Relaxed structures from a DFT study of one Li atom on free-standing monolayer h-BN with a Stone-Wales defect

They can include metastable forms and reference structures, such as a clean host or a free molecule. Learned potentials proposed many of the starting structures, and made any amorphous part.

A slab (B36LiN36, net moment 1 μB), relaxed in r2SCAN+rVV10:
73
Lattice="14.9964 0 0 -7.4982 12.9873 0 0 0 14" pbc="T T F"
N 6.778 10.301 5.912
B 5.54 11.041 5.998
B 6.827 8.9 6.065
N 4.28 10.385 6.056
B 7.944 11.152 6.085
N 5.569 8.215 6.154
N 8.107 8.247 6.242
B 4.314 8.953 6.171
N 5.684 12.459 6.241
B 7.21 12.635 6.176
B 3.079 11.16 6.279
B 5.614 6.813 6.422
B 8.137 6.815 6.418
N 3.07 8.287 6.408
B 9.316 9.039 6.376
N -5.744 10.507 6.373
N 1.815 10.471 6.416
N 3.16 12.599 6.425
B 11.978 0.283 6.463
N 6.883 6.102 6.486
B 1.824 9.031 6.49
B 9.4 0.339 6.59
N 9.393 6.103 6.568
B 10.619 6.857 6.631
N -4.425 8.318 6.57
B 0.569 11.201 6.569
N 0.607 12.64 6.634
N 12.011 1.728 6.738
N 9.44 1.778 6.694
B 8.174 2.505 6.747
B 10.726 2.471 6.73
N 8.167 3.947 6.702
B 6.908 4.675 6.684
B 9.425 4.656 6.67
N 4.372 6.148 6.666
B 3.114 6.879 6.667
N 0.573 8.341 6.681
N -1.94 8.35 6.742
B -3.203 9.078 6.667
B -0.688 9.065 6.692
N -3.249 10.539 6.707
N -0.703 10.508 6.657
B -1.971 11.233 6.736
B -4.54 11.271 6.682
B 6.841 0.374 6.772
N 6.898 1.811 6.828
N 10.689 3.926 6.757
B 11.927 4.667 6.849
N -3.122 6.131 6.786
B -1.904 6.901 6.829
N -1.958 12.674 6.826
B 5.655 2.545 6.944
N 5.654 3.986 6.87
B 4.413 4.741 6.923
N 1.875 6.216 6.938
B 0.602 6.913 6.87
B 4.272 0.415 6.985
B 13.265 2.456 6.99
N -1.805 3.943 7.022
N -0.647 6.197 6.97
N -4.57 12.73 6.973
N 4.391 1.857 7.109
B -0.611 4.762 7.134
N 0.241 0.541 7.183
B 1.744 0.644 7.215
N 3.18 4.086 7.217
B 1.92 4.814 7.204
N -0.388 1.894 7.268
B 3.211 2.658 7.303
B 0.736 2.738 7.435
N 0.666 4.143 7.375
N 1.972 2.014 7.495
Li 6.639 12.142 8.088

A slab (B36LiN36, net moment 1 μB), relaxed in r2SCAN+rVV10:
73
Lattice="14.9964 0 0 -7.4982 12.9873 0 0 0 14" pbc="T T F"
N 6.764 10.262 5.98
N 4.267 10.352 6.002
B 5.527 11.01 5.965
N 5.565 8.173 6.1
B 4.307 8.915 6.123
B 6.828 8.854 6.052
N 8.111 8.222 6.263
B 3.076 11.138 6.265
B 5.618 6.781 6.427
B 8.147 6.79 6.433
N 3.07 8.26 6.406
B 9.327 9.016 6.42
N 1.815 10.453 6.41
B 7.918 11.079 6.373
N 5.669 12.389 6.381
N 3.166 12.579 6.433
B 11.978 0.26 6.507
N 6.891 6.08 6.502
B 1.825 9.013 6.501
N -5.735 10.471 6.474
B 9.407 0.324 6.599
N 9.406 6.083 6.583
N -4.412 8.297 6.592
B 0.572 11.189 6.573
B 7.143 12.504 6.58
N 0.614 12.627 6.638
N 12.033 1.71 6.73
N 9.456 1.762 6.711
B 10.745 2.454 6.736
N 8.182 3.931 6.735
B 9.441 4.638 6.688
B 6.92 4.658 6.731
N 4.381 6.133 6.731
B 10.633 6.84 6.654
B 3.122 6.864 6.731
N 0.58 8.33 6.729
B -3.196 9.068 6.696
B -0.682 9.055 6.726
N -3.241 10.53 6.721
N -0.698 10.497 6.667
B -1.966 11.225 6.742
B -4.534 11.265 6.703
B 6.849 0.363 6.789
B 8.189 2.49 6.778
N 10.708 3.909 6.764
N -3.108 6.118 6.82
N -1.932 8.341 6.784
N -1.948 12.667 6.832
N 0.324 0.678 6.865
N 6.912 1.8 6.867
B 11.944 4.655 6.871
B -1.894 6.893 6.882
N -4.555 12.74 6.923
B 4.282 0.412 6.994
B 5.67 2.534 7.015
B 13.297 2.455 6.952
N -1.785 3.937 7.045
N 5.671 3.978 6.958
B 4.43 4.735 7.038
B 0.613 6.909 6.962
B 1.771 0.69 7.113
N -0.331 1.927 7.121
N -0.637 6.195 7.056
N 1.89 6.218 7.064
N 4.407 1.852 7.179
B -0.597 4.761 7.221
B 3.235 2.658 7.43
N 3.204 4.094 7.388
B 1.939 4.823 7.369
B 0.763 2.754 7.491
N 0.678 4.157 7.528
N 1.992 2.018 7.58
Li 6.233 10.994 8.035

A slab (B36LiN36, net moment 1 μB), relaxed in r2SCAN+rVV10:
73
Lattice="14.9964 0 0 -7.4982 12.9873 0 0 0 14" pbc="T T F"
N 6.783 10.272 5.752
B 5.547 11.022 5.904
B 6.835 8.885 5.968
N 4.282 10.366 5.954
N 5.579 8.192 6.071
B 4.323 8.938 6.098
N 8.117 8.235 6.241
B 3.094 11.145 6.232
B 7.889 11.079 6.247
N 5.673 12.42 6.254
B 5.63 6.805 6.403
B 8.151 6.803 6.421
N 3.083 8.275 6.385
B 9.325 9.008 6.437
N 1.826 10.459 6.386
N 3.171 12.585 6.396
B 11.993 0.256 6.47
N 6.899 6.09 6.479
B 1.838 9.021 6.477
N -5.745 10.477 6.525
B 9.418 0.325 6.578
N 9.41 6.09 6.587
N -4.409 8.3 6.61
B 0.585 11.191 6.553
B 7.109 12.478 6.566
N 0.62 12.63 6.621
N 9.46 1.764 6.703
B 10.75 2.453 6.75
N 8.187 3.936 6.719
B 9.446 4.642 6.689
B 6.929 4.668 6.7
N 4.392 6.147 6.695
B 10.638 6.838 6.66
B 3.133 6.878 6.692
N 0.588 8.333 6.696
B -3.188 9.063 6.694
B -0.672 9.056 6.704
N -3.234 10.528 6.718
N -0.691 10.499 6.652
B -1.954 11.225 6.736
B -4.521 11.252 6.71
B 6.86 0.366 6.775
N 12.034 1.707 6.763
N 6.918 1.803 6.844
B 8.197 2.494 6.761
N 10.711 3.911 6.781
N -3.103 6.117 6.82
N -1.925 8.34 6.769
N -1.943 12.668 6.833
N 5.677 3.983 6.908
B 11.949 4.651 6.881
B -1.887 6.89 6.866
B 0.62 6.911 6.915
B 4.295 0.415 7.002
B 13.285 2.438 7.018
B 5.679 2.541 6.975
B 4.44 4.747 6.977
N -0.63 6.193 7.02
N 1.896 6.221 7
N -4.556 12.727 6.98
N 0.298 0.602 7.089
N 4.413 1.855 7.142
N -1.782 3.929 7.061
B 1.765 0.689 7.16
B -0.593 4.758 7.192
N -0.348 1.891 7.267
N 3.21 4.098 7.301
B 1.944 4.824 7.286
B 3.242 2.671 7.358
N 2.001 2.034 7.526
B 0.76 2.751 7.482
N 0.687 4.154 7.458
Li -6.542 11.69 8.248

A slab (B36LiN36, net moment 1 μB), relaxed in r2SCAN+rVV10:
73
Lattice="14.9964 0 0 -7.4982 12.9873 0 0 0 14" pbc="T T F"
Li 6.751 11.774 5.336
N 6.763 10.296 6.854
B 6.821 8.902 7.135
B 5.525 11.032 7.096
N 4.275 10.386 7.226
B 7.945 11.149 7.166
N 5.675 12.467 7.193
N 5.569 8.226 7.326
N 8.104 8.26 7.336
B 4.313 8.958 7.378
B 3.078 11.171 7.437
B 7.163 12.576 7.419
B 11.977 0.301 7.5
B 9.32 9.053 7.478
N -5.742 10.513 7.467
N 3.163 12.616 7.508
B 5.618 6.831 7.64
B 8.137 6.832 7.558
N 1.817 10.486 7.599
B 9.401 0.357 7.691
N 6.885 6.12 7.67
N 9.396 6.119 7.694
N -4.422 8.332 7.682
N 3.075 8.303 7.653
B 1.827 9.048 7.715
B 0.568 11.219 7.722
N 12.023 1.741 7.78
N 9.444 1.795 7.787
B 10.734 2.486 7.813
N 8.171 3.964 7.848
B 9.43 4.672 7.797
B 10.624 6.873 7.753
B -3.203 9.096 7.797
N -0.703 10.526 7.809
N -3.25 10.556 7.822
B -4.545 11.29 7.778
N 0.608 12.658 7.752
B 6.84 0.392 7.895
B 8.177 2.522 7.875
N 10.697 3.94 7.857
B 6.911 4.693 7.871
N -3.117 6.146 7.914
N 4.381 6.173 7.932
B 3.12 6.899 7.936
N -1.939 8.368 7.9
N 0.576 8.36 7.903
B -0.687 9.083 7.873
B -1.973 11.252 7.861
N -1.957 12.694 7.939
N 6.9 1.83 7.964
B 11.935 4.681 7.964
B -1.901 6.918 7.99
N -4.569 12.755 8.04
B 4.269 0.434 8.099
N 0.276 0.625 8.108
B 13.282 2.47 8.051
B 5.657 2.562 8.119
N -1.797 3.956 8.135
N 5.661 4.006 8.084
B 0.605 6.933 8.105
B 4.421 4.762 8.176
N -0.646 6.215 8.165
N 1.879 6.239 8.208
B 1.743 0.677 8.273
N -0.365 1.914 8.285
N 4.393 1.874 8.272
B -0.609 4.777 8.309
B 3.214 2.672 8.51
N 3.187 4.107 8.472
B 1.923 4.834 8.461
B 0.741 2.754 8.583
N 0.663 4.161 8.589
N 1.973 2.027 8.664

A slab (B36LiN36, net moment 1 μB), relaxed in r2SCAN+rVV10:
73
Lattice="14.9964 0 0 -7.4982 12.9873 0 0 0 14" pbc="T T F"
Li -5.892 12.763 5.672
N 6.762 10.237 6.593
B 5.533 10.993 6.718
B 7.925 11.082 6.736
N 5.67 12.423 6.841
B 6.819 8.862 6.869
N 4.279 10.34 6.873
B 7.139 12.543 6.91
N 8.108 8.211 7.037
B 11.99 0.252 7.109
N 5.57 8.182 7.065
B 4.319 8.922 7.08
B 9.321 8.997 7.117
N -5.736 10.468 7.051
B 3.087 11.127 7.073
N 3.166 12.574 7.131
B 9.411 0.315 7.297
B 8.141 6.788 7.255
N -4.415 8.288 7.32
N 1.821 10.443 7.253
B -4.536 11.228 7.35
B 0.576 11.178 7.347
N 12.03 1.708 7.362
N 9.449 1.755 7.396
B 10.741 2.445 7.414
B 9.436 4.629 7.447
N 6.89 6.079 7.39
N 9.402 6.075 7.361
B 5.621 6.793 7.372
B 10.629 6.827 7.402
N 3.08 8.264 7.375
B -3.196 9.047 7.427
B 1.833 9.009 7.404
N -3.245 10.513 7.428
N -0.7 10.485 7.436
N 0.612 12.618 7.353
B 6.85 0.354 7.48
N 0.315 0.628 7.518
B 8.185 2.481 7.498
N 8.176 3.921 7.506
N 10.703 3.899 7.479
B -0.681 9.042 7.529
B -1.966 11.21 7.454
N -4.574 12.731 7.503
N -1.956 12.657 7.496
B 4.283 0.406 7.636
N 6.902 1.789 7.572
B 13.283 2.436 7.609
B 11.94 4.64 7.589
B 6.918 4.652 7.561
N -3.11 6.105 7.557
B -1.896 6.875 7.645
N -1.934 8.326 7.55
N 0.58 8.321 7.594
N -1.789 3.916 7.747
N 4.383 6.131 7.667
B 3.125 6.864 7.668
B 1.744 0.656 7.844
N -0.34 1.89 7.791
B 5.664 2.521 7.75
N 5.665 3.962 7.769
N -0.643 6.174 7.841
B 0.609 6.895 7.807
N 4.39 1.831 7.874
B 4.424 4.719 7.885
N 1.882 6.199 7.936
B -0.607 4.734 7.967
B 3.216 2.624 8.172
B 0.739 2.71 8.216
N 3.188 4.056 8.176
B 1.923 4.792 8.176
N 1.972 1.97 8.328
N 0.66 4.114 8.28

A slab (B36LiN36, net moment 1 μB), relaxed in r2SCAN+rVV10:
73
Lattice="14.9964 0 0 -7.4982 12.9873 0 0 0 14" pbc="T T F"
B 1.874 0.372 5.278
B 4.373 0.371 5.286
B 6.872 0.371 5.289
B 9.371 0.371 5.287
B 11.87 0.372 5.278
B 14.37 0.372 5.271
N -0.627 1.814 5.279
N 1.873 1.814 5.283
N 4.372 1.814 5.288
N 6.872 1.814 5.29
N 9.371 1.814 5.289
N 11.87 1.814 5.284
B 0.623 2.536 5.284
B 3.123 2.536 5.287
B 5.622 2.536 5.29
B 8.121 2.536 5.29
B 10.621 2.536 5.288
B 13.12 2.536 5.284
N -1.876 3.979 5.288
N 0.623 3.979 5.288
N 3.123 3.979 5.289
N 5.622 3.979 5.29
N 8.121 3.979 5.29
N 10.621 3.979 5.289
B -0.627 4.7 5.289
B 1.873 4.7 5.289
B 4.372 4.7 5.289
B 6.872 4.7 5.289
B 9.371 4.7 5.289
B 11.87 4.7 5.289
N -3.126 6.144 5.289
N -0.627 6.144 5.29
N 1.873 6.144 5.289
N 4.372 6.143 5.287
N 6.872 6.143 5.285
N 9.371 6.143 5.287
B -1.876 6.865 5.289
B 0.623 6.865 5.289
B 3.123 6.865 5.287
B 5.622 6.864 5.283
B 8.121 6.864 5.283
B 10.621 6.865 5.286
N -4.376 8.308 5.283
N -1.876 8.308 5.288
N 0.623 8.308 5.288
N 3.123 8.308 5.283
N 5.622 8.308 5.275
N 8.121 8.308 5.275
B -3.126 9.03 5.285
B -0.627 9.03 5.289
B 1.873 9.03 5.285
B 4.372 9.029 5.276
B 6.872 9.028 5.27
B 9.371 9.029 5.276
N -5.625 10.473 5.269
N -3.126 10.473 5.284
N -0.627 10.473 5.288
N 1.873 10.473 5.284
N 4.372 10.473 5.27
N 6.872 10.473 5.263
B -4.375 11.194 5.278
B -1.876 11.194 5.287
B 0.623 11.194 5.287
B 3.122 11.194 5.279
B 5.62 11.194 5.265
B 8.123 11.194 5.264
N -6.875 12.637 5.268
N -4.376 12.637 5.28
N -1.876 12.637 5.288
N 0.623 12.637 5.288
N 3.122 12.637 5.281
N 5.622 12.637 5.268
Li 6.895 11.144 8.737

A slab (B36LiN36, net moment 1 μB), relaxed in r2SCAN+rVV10:
73
Lattice="14.9964 0 0 -7.4982 12.9873 0 0 0 14" pbc="T T F"
N 1.103 0.331 5.797
Li 14.065 0.842 6.075
B -6.837 12.234 6.305
B 2.033 0.587 6.937
B 8.058 10.946 7.278
N 5.535 12.588 7.28
N -4.383 12.66 7.351
B -4.409 11.203 7.536
B 11.862 0.346 7.634
N -0.651 1.919 7.61
N 1.891 1.865 7.585
N -5.65 10.417 7.608
N 6.815 10.392 7.649
B 5.58 11.187 7.584
B 4.352 0.374 7.685
B 0.614 2.545 7.732
N 4.358 1.815 7.838
N 11.849 1.798 7.802
B 13.099 2.534 7.84
N -3.171 10.481 7.77
N 4.343 10.459 7.84
B -1.91 11.193 7.83
N -1.906 12.634 7.821
N 3.094 12.626 7.788
B 6.845 0.365 7.912
B 9.349 0.362 7.889
N 9.35 1.804 7.945
B 10.606 2.518 7.941
B 3.116 2.555 7.871
B -3.16 9.036 7.937
B 9.35 8.999 7.922
N -0.663 10.471 7.929
B 0.592 11.189 7.933
B 3.093 11.185 7.854
N 0.595 12.63 7.918
N 6.851 1.806 7.978
B 5.603 2.528 7.992
B 8.103 2.524 8.02
N -1.904 3.982 8.005
N 0.607 3.983 7.991
N 10.6 3.964 8.049
B -0.649 4.696 8.046
N -4.4 8.299 8.019
N -1.911 8.313 8.023
N 8.095 8.291 8.047
B -0.658 9.029 8.005
B 1.843 9.027 8.043
B 4.343 9.025 8.022
B 6.829 8.986 7.973
N 1.842 10.467 7.956
N 3.104 3.978 8.094
N 5.6 3.967 8.125
N 8.1 3.966 8.109
B 1.851 4.7 8.087
B 9.352 4.684 8.112
B 11.845 4.694 8.061
N -3.151 6.139 8.104
N -0.655 6.144 8.11
N 9.349 6.131 8.145
B 8.098 6.848 8.146
B -1.905 6.866 8.087
B 0.595 6.864 8.116
B 10.597 6.855 8.102
N 0.591 8.308 8.071
N 3.093 8.306 8.101
N 5.586 8.288 8.109
B 4.351 4.692 8.157
B 6.85 4.686 8.157
N 1.846 6.144 8.152
N 4.345 6.134 8.203
N 6.847 6.13 8.196
B 5.593 6.849 8.187
B 3.096 6.862 8.164

A slab (B36LiN36, net moment 1 μB), relaxed in r2SCAN+rVV10:
73
Lattice="14.9964 0 0 -7.4982 12.9873 0 0 0 14" pbc="T T F"
Li 11.891 1.794 5.727
N 11.888 1.794 8.149
B 11.888 0.34 8.234
B 10.629 2.521 8.232
B 13.147 2.521 8.234
B 9.386 0.35 8.256
B 14.39 0.35 8.259
B 1.891 0.351 8.268
B 4.39 0.351 8.268
B 6.888 0.351 8.265
N -0.609 1.794 8.26
N 1.891 1.794 8.272
N 4.39 1.794 8.271
N 6.889 1.794 8.269
N 9.388 1.794 8.257
B 0.644 2.517 8.267
B 3.141 2.516 8.271
B 5.639 2.516 8.269
B 8.135 2.517 8.263
N -1.858 3.959 8.258
N 0.641 3.959 8.27
N 3.14 3.959 8.273
N 5.639 3.959 8.271
N 8.138 3.959 8.266
N 10.638 3.959 8.257
B -0.606 4.683 8.266
B 1.892 4.681 8.271
B 4.39 4.681 8.271
B 6.888 4.681 8.268
B 9.385 4.683 8.263
B 11.888 4.683 8.256
N -3.108 6.123 8.264
N -0.609 6.123 8.27
N 1.891 6.123 8.272
N 4.39 6.123 8.272
N 6.889 6.123 8.27
N 9.388 6.123 8.268
B -1.858 6.845 8.265
B 0.642 6.845 8.27
B 3.14 6.845 8.271
B 5.639 6.845 8.27
B 8.138 6.845 8.268
B 10.638 6.845 8.264
N -4.358 8.288 8.266
N -1.859 8.288 8.266
N 0.641 8.288 8.27
N 3.14 8.288 8.271
N 5.639 8.288 8.271
N 8.139 8.288 8.269
B -3.108 9.009 8.265
B -0.609 9.009 8.267
B 1.89 9.008 8.269
B 4.39 9.008 8.269
B 6.889 9.008 8.269
B 9.388 9.009 8.267
N -5.608 10.452 8.268
N -3.108 10.452 8.266
N -0.609 10.452 8.267
N 1.891 10.452 8.269
N 4.39 10.452 8.268
N 6.889 10.452 8.27
B -4.358 11.174 8.267
B -1.859 11.174 8.265
B 0.641 11.173 8.265
B 3.14 11.17 8.264
B 5.64 11.17 8.266
B 8.139 11.173 8.267
N -6.858 12.617 8.267
N -4.358 12.617 8.269
N -1.859 12.617 8.267
N 0.641 12.617 8.264
N 3.14 12.616 8.258
N 5.639 12.616 8.259

A slab (B36LiN36, net moment 1 μB), relaxed in r2SCAN+rVV10:
73
Lattice="14.9964 0 0 -7.4982 12.9873 0 0 0 14" pbc="T T F"
Li -0.32 1.614 5.273
B 1.887 0.353 8.717
B 4.386 0.354 8.706
B 6.885 0.354 8.701
B 9.385 0.354 8.705
B 11.884 0.353 8.715
B 14.383 0.352 8.726
N -0.613 1.797 8.727
N 1.887 1.797 8.721
N 4.386 1.797 8.706
N 6.885 1.797 8.701
N 9.385 1.797 8.705
N 11.884 1.797 8.718
B 0.638 2.519 8.725
B 3.137 2.519 8.712
B 5.636 2.518 8.703
B 8.135 2.518 8.702
B 10.634 2.518 8.709
B 13.132 2.519 8.723
N -1.863 3.961 8.717
N 0.637 3.961 8.72
N 3.136 3.961 8.709
N 5.636 3.961 8.702
N 8.135 3.961 8.701
N 10.634 3.961 8.707
B -0.613 4.683 8.715
B 1.887 4.683 8.711
B 4.386 4.683 8.704
B 6.885 4.683 8.7
B 9.384 4.683 8.702
B 11.884 4.683 8.709
N -3.112 6.126 8.704
N -0.613 6.126 8.708
N 1.887 6.126 8.706
N 4.386 6.126 8.702
N 6.885 6.126 8.7
N 9.385 6.126 8.701
B -1.863 6.847 8.704
B 0.637 6.847 8.705
B 3.136 6.847 8.702
B 5.636 6.847 8.7
B 8.135 6.847 8.7
B 10.634 6.847 8.702
N -4.362 8.29 8.701
N -1.863 8.29 8.701
N 0.637 8.29 8.702
N 3.136 8.29 8.701
N 5.636 8.29 8.702
N 8.135 8.29 8.702
B -3.112 9.012 8.701
B -0.613 9.012 8.701
B 1.887 9.012 8.701
B 4.386 9.012 8.703
B 6.885 9.011 8.704
B 9.385 9.012 8.703
N -5.612 10.455 8.706
N -3.112 10.455 8.702
N -0.613 10.455 8.7
N 1.887 10.455 8.702
N 4.386 10.455 8.706
N 6.885 10.455 8.71
B -4.362 11.176 8.706
B -1.863 11.176 8.701
B 0.637 11.176 8.701
B 3.136 11.176 8.705
B 5.636 11.175 8.712
B 8.135 11.175 8.712
N -6.861 12.619 8.721
N -4.362 12.619 8.71
N -1.863 12.619 8.702
N 0.637 12.619 8.702
N 3.136 12.619 8.708
N 5.636 12.619 8.721

A slab (B36LiN36, net moment 1 μB), relaxed in r2SCAN+rVV10:
73
Lattice="14.9964 0 0 -7.4982 12.9873 0 0 0 14" pbc="T T F"
Li 6.647 12.137 5.923
N 1.97 2.011 6.493
B 0.734 2.736 6.554
N 0.664 4.142 6.6
N -0.387 1.893 6.737
B 3.21 2.657 6.672
N 3.179 4.086 6.743
N 0.242 0.542 6.832
B 1.743 0.644 6.788
B -0.612 4.762 6.846
B 1.919 4.814 6.758
N 4.39 1.857 6.872
B 4.271 0.415 7.008
B 5.654 2.545 7.032
B 13.265 2.456 7.011
N -1.805 3.943 6.97
B 4.414 4.742 7.033
N -0.648 6.198 7.003
N 1.874 6.218 7.016
N -4.57 12.731 7.028
N 5.655 3.987 7.093
B 11.927 4.667 7.142
B 0.601 6.914 7.093
B 6.84 0.374 7.219
N 6.897 1.812 7.156
B 8.174 2.506 7.239
N 10.689 3.926 7.234
N -3.122 6.131 7.202
B -1.904 6.901 7.153
N -1.94 8.351 7.242
N -1.959 12.675 7.168
N 12.011 1.728 7.264
N 9.439 1.779 7.299
B 10.725 2.472 7.266
N 8.166 3.948 7.276
B 6.907 4.676 7.283
B 9.425 4.657 7.313
N 4.372 6.15 7.283
B 3.114 6.881 7.285
N 0.573 8.341 7.286
B -3.203 9.079 7.324
B -0.688 9.065 7.286
N -3.25 10.539 7.289
N -0.704 10.509 7.328
B -1.972 11.233 7.257
B -4.541 11.272 7.318
B 9.399 0.34 7.404
N 9.393 6.103 7.415
B 10.619 6.858 7.356
N -4.425 8.318 7.421
B 0.568 11.202 7.416
N 0.606 12.641 7.358
B 11.977 0.283 7.539
N 6.882 6.103 7.477
B 5.614 6.814 7.534
N 3.071 8.288 7.549
B 1.823 9.032 7.477
B 8.136 6.816 7.556
B 9.316 9.039 7.614
N -5.745 10.507 7.626
N 1.814 10.471 7.562
N 3.159 12.6 7.571
N 8.106 8.246 7.738
B 3.078 11.159 7.706
N 5.568 8.215 7.809
B 4.313 8.952 7.795
N 5.682 12.459 7.765
B 7.208 12.636 7.837
B 6.825 8.899 7.912
N 4.279 10.383 7.925
B 7.943 11.151 7.918
B 5.537 11.039 7.994
N 6.776 10.298 8.077

A slab (B36LiN36, net moment 1 μB), relaxed in r2SCAN+rVV10:
73
Lattice="14.9964 0 0 -7.4982 12.9873 0 0 0 14" pbc="T T F"
B 1.877 0.382 5.731
B 4.373 0.381 5.726
B 6.871 0.381 5.726
B 9.368 0.382 5.731
N -0.626 1.824 5.739
N 1.874 1.824 5.728
N 4.373 1.824 5.725
N 6.872 1.824 5.725
N 9.371 1.824 5.728
N 11.87 1.824 5.739
B 0.627 2.547 5.732
B 3.124 2.546 5.727
B 5.622 2.546 5.725
B 8.12 2.546 5.727
B 10.618 2.547 5.732
B 13.12 2.548 5.74
N -1.876 3.988 5.732
N 0.624 3.988 5.728
N 3.123 3.988 5.726
N 5.622 3.988 5.725
N 8.121 3.988 5.725
N 10.621 3.988 5.728
B -0.626 4.71 5.731
B 1.874 4.71 5.728
B 4.373 4.71 5.726
B 6.872 4.71 5.726
B 9.371 4.71 5.727
B 11.87 4.71 5.731
N -3.126 6.153 5.729
N -0.626 6.153 5.729
N 1.873 6.153 5.726
N 4.373 6.153 5.725
N 6.872 6.153 5.725
N 9.371 6.153 5.726
B -1.876 6.874 5.73
B 0.624 6.874 5.728
B 3.123 6.873 5.726
B 5.622 6.873 5.727
B 8.122 6.873 5.726
B 10.621 6.874 5.728
N -4.376 8.317 5.728
N -1.876 8.317 5.728
N 0.624 8.317 5.727
N 3.123 8.317 5.726
N 5.622 8.317 5.727
N 8.122 8.317 5.726
B -3.126 9.039 5.729
B -0.626 9.039 5.729
B 1.873 9.038 5.729
B 4.372 9.035 5.73
B 6.872 9.035 5.73
B 9.372 9.038 5.729
N -5.625 10.482 5.73
N -3.126 10.482 5.727
N -0.626 10.482 5.727
N 1.874 10.482 5.729
N 4.373 10.481 5.737
N 6.872 10.481 5.737
B -4.375 11.204 5.729
B -1.876 11.204 5.727
B 0.623 11.204 5.729
B 3.12 11.202 5.738
B 8.124 11.202 5.738
N -6.875 12.647 5.738
N -4.375 12.647 5.726
N -1.876 12.647 5.725
N 0.623 12.647 5.725
N 3.123 12.647 5.737
B 11.861 0.386 5.763
B 14.38 0.386 5.763
B 5.622 11.193 5.762
N 5.622 12.646 5.846
Li 5.622 12.645 8.275

A slab (B36LiN36, net moment 1 μB), relaxed in r2SCAN+rVV10:
73
Lattice="14.9964 0 0 -7.4982 12.9873 0 0 0 14" pbc="T T F"
Li -0.626 1.756 5.733
N -0.629 1.766 8.144
B 14.368 0.312 8.23
B 0.631 2.493 8.228
B 13.108 2.493 8.228
B 1.873 0.322 8.253
B 4.371 0.323 8.26
B 6.869 0.323 8.262
B 9.368 0.323 8.261
B 11.866 0.322 8.253
N 1.871 1.766 8.253
N 4.37 1.766 8.264
N 6.869 1.766 8.264
N 9.369 1.766 8.264
N 11.868 1.766 8.253
B 3.124 2.489 8.259
B 5.62 2.488 8.263
B 8.118 2.488 8.264
B 10.615 2.489 8.26
N -1.879 3.931 8.253
N 0.621 3.931 8.253
N 3.121 3.931 8.263
N 5.62 3.931 8.265
N 8.119 3.931 8.265
N 10.618 3.931 8.263
B -0.629 4.655 8.251
B 1.874 4.654 8.259
B 4.371 4.653 8.263
B 6.869 4.653 8.265
B 9.367 4.653 8.264
B 11.865 4.654 8.259
N -3.129 6.095 8.264
N -0.629 6.095 8.26
N 1.871 6.095 8.264
N 4.37 6.095 8.266
N 6.869 6.095 8.266
N 9.369 6.095 8.266
B -1.879 6.817 8.26
B 0.621 6.817 8.26
B 3.121 6.817 8.264
B 5.62 6.817 8.265
B 8.119 6.817 8.265
B 10.618 6.817 8.264
N -4.378 8.26 8.265
N -1.879 8.26 8.262
N 0.621 8.259 8.262
N 3.12 8.26 8.265
N 5.62 8.26 8.267
N 8.119 8.26 8.266
B -3.128 8.981 8.262
B -0.629 8.981 8.261
B 1.871 8.981 8.263
B 4.37 8.98 8.265
B 6.869 8.98 8.265
B 9.369 8.98 8.265
N -5.628 10.424 8.265
N -3.129 10.424 8.262
N -0.629 10.424 8.262
N 1.871 10.424 8.263
N 4.37 10.424 8.266
N 6.869 10.424 8.264
B -4.378 11.145 8.261
B -1.879 11.146 8.261
B 0.621 11.146 8.261
B 3.12 11.145 8.262
B 5.619 11.142 8.261
B 8.119 11.142 8.261
N -6.878 12.588 8.255
N -4.378 12.589 8.26
N -1.879 12.589 8.262
N 0.621 12.589 8.262
N 3.121 12.589 8.261
N 5.62 12.588 8.255
